Relaxed surfaces of TiTa3C4 (Pm-3m)

Miller indices refer to the conventional cell with roughly a = 4.4 Å. A slab's termination, or an adsorbate's site, needn't be the most stable one. Unless it was free, the lattice is the bulk crystal's, which may come from another functional.

A (100) slab (8 C, 6 Ta and 2 Ti atoms), relaxed in r2SCAN with the first 8 atoms held:
16
Lattice="4.4331 0 0 0 4.4331 0 0 0 21.5497" pbc="T T F"
C 0 0 6.146
C 2.217 2.217 6.14
Ta 2.217 0 6.342
Ta 0 2.217 6.342
Ti 0 0 8.417
C 2.217 0 8.417
C 0 2.217 8.417
Ta 2.217 2.217 8.417
C 0 0 10.649
Ta 2.217 0 10.565
Ta 0 2.217 10.565
C 2.217 2.217 10.677
Ti 0 0 12.723
Ta 2.217 2.217 12.728
C 2.217 0 12.865
C 0 2.217 12.865

A (100) slab (8 C, 6 Ta and 2 Ti atoms), relaxed in r2SCAN with the first 8 atoms held:
16
Lattice="4.4331 0 0 0 4.4331 0 0 0 21.5497" pbc="T T F"
C 2.217 0 6.17
C 0 2.217 6.17
Ti 0 0 6.316
Ta 2.217 2.217 6.323
C 0 0 8.417
Ta 2.217 0 8.417
Ta 0 2.217 8.417
C 2.217 2.217 8.417
Ti 0 0 10.563
Ta 2.217 2.217 10.559
C 2.217 0 10.667
C 0 2.217 10.667
Ta 2.217 0 12.706
Ta 0 2.217 12.706
C 0 0 12.885
C 2.217 2.217 12.898

A (100) slab with O added as an adsorbate (16 C, 1 O, 12 Ta and 4 Ti atoms), relaxed in r2SCAN with the first 16 atoms held:
33
Lattice="4.4331 4.4331 0 -4.4331 4.4331 0 0 0 21.5497" pbc="T T F"
C 0 2.217 6.17
C -2.217 4.433 6.17
C 2.217 4.433 6.17
C 0 6.65 6.17
Ti 0 0 6.316
Ta -2.217 2.217 6.323
Ta 2.217 2.217 6.323
Ti 0 4.433 6.316
C 0 0 8.417
C -2.217 2.217 8.417
Ta 0 2.217 8.417
C 2.217 2.217 8.417
Ta -2.217 4.433 8.417
C 0 4.433 8.417
Ta 2.217 4.433 8.417
Ta 0 6.65 8.417
Ti 0 0.047 10.582
Ta -2.152 2.217 10.578
C 0 2.217 10.645
Ta 2.152 2.217 10.578
Ti 0 4.386 10.582
C -2.217 4.433 10.668
C 2.217 4.433 10.668
C 0 6.65 10.657
Ta -2.217 4.433 12.722
Ta 2.217 4.433 12.722
Ta 0 6.65 12.699
C 0 4.458 12.868
C -2.2 6.65 12.875
C 2.2 6.65 12.875
C 0 8.842 12.868
Ta 0 2.217 13.317
O 0 2.217 15.043

A (100) slab with O added as an adsorbate (16 C, 1 O, 12 Ta and 4 Ti atoms), relaxed in r2SCAN with the first 16 atoms held:
33
Lattice="4.4331 4.4331 0 -4.4331 4.4331 0 0 0 21.5497" pbc="T T F"
C 0 0 6.146
C -2.217 2.217 6.14
C 2.217 2.217 6.14
C 0 4.433 6.146
Ta 0 2.217 6.342
Ta -2.217 4.433 6.342
Ta 2.217 4.433 6.342
Ta 0 6.65 6.342
Ti 0 0 8.417
Ta -2.217 2.217 8.417
C 0 2.217 8.417
Ta 2.217 2.217 8.417
C -2.217 4.433 8.417
Ti 0 4.433 8.417
C 2.217 4.433 8.417
C 0 6.65 8.417
C 0 0 10.649
Ta 0.051 2.216 10.596
C 0 4.433 10.649
Ta 2.216 4.382 10.595
Ta -2.217 4.484 10.596
Ta -0.051 6.65 10.595
C -2.217 2.217 10.662
C 2.217 2.217 10.655
Ti 0 0 12.74
Ta -2.217 2.217 12.727
Ti 0 4.433 12.74
C -0.024 2.216 12.843
C -2.217 4.409 12.843
C 2.216 4.457 12.843
C 0.024 6.65 12.843
Ta 2.217 2.217 13.301
O 2.218 2.218 15.026

A (100) slab (16 C, 12 Ta and 4 Ti atoms), relaxed in r2SCAN with the first 16 atoms held:
32
Lattice="4.4331 4.4331 0 -4.4331 4.4331 0 0 0 21.5497" pbc="T T F"
C 0 2.217 6.17
C -2.217 4.433 6.17
C 2.217 4.433 6.17
C 0 6.65 6.17
Ti 0 0 6.316
Ta -2.217 2.217 6.323
Ta 2.217 2.217 6.323
Ti 0 4.433 6.316
C 0 0 8.417
C -2.217 2.217 8.417
Ta 0 2.217 8.417
C 2.217 2.217 8.417
Ta -2.217 4.433 8.417
C 0 4.433 8.417
Ta 2.217 4.433 8.417
Ta 0 6.65 8.417
Ta -2.216 2.217 10.559
Ta 2.216 2.217 10.559
Ti 0 4.435 10.555
Ti 0 8.864 10.555
C 0 2.217 10.66
C -2.217 4.433 10.66
C 2.217 4.433 10.66
C 0 6.65 10.662
Ta 0 2.217 12.701
Ta -2.217 4.433 12.701
Ta 2.217 4.433 12.701
Ta 0 6.65 12.702
C 0 0 12.89
C -2.216 2.217 12.886
C 2.216 2.217 12.886
C 0 4.433 12.89
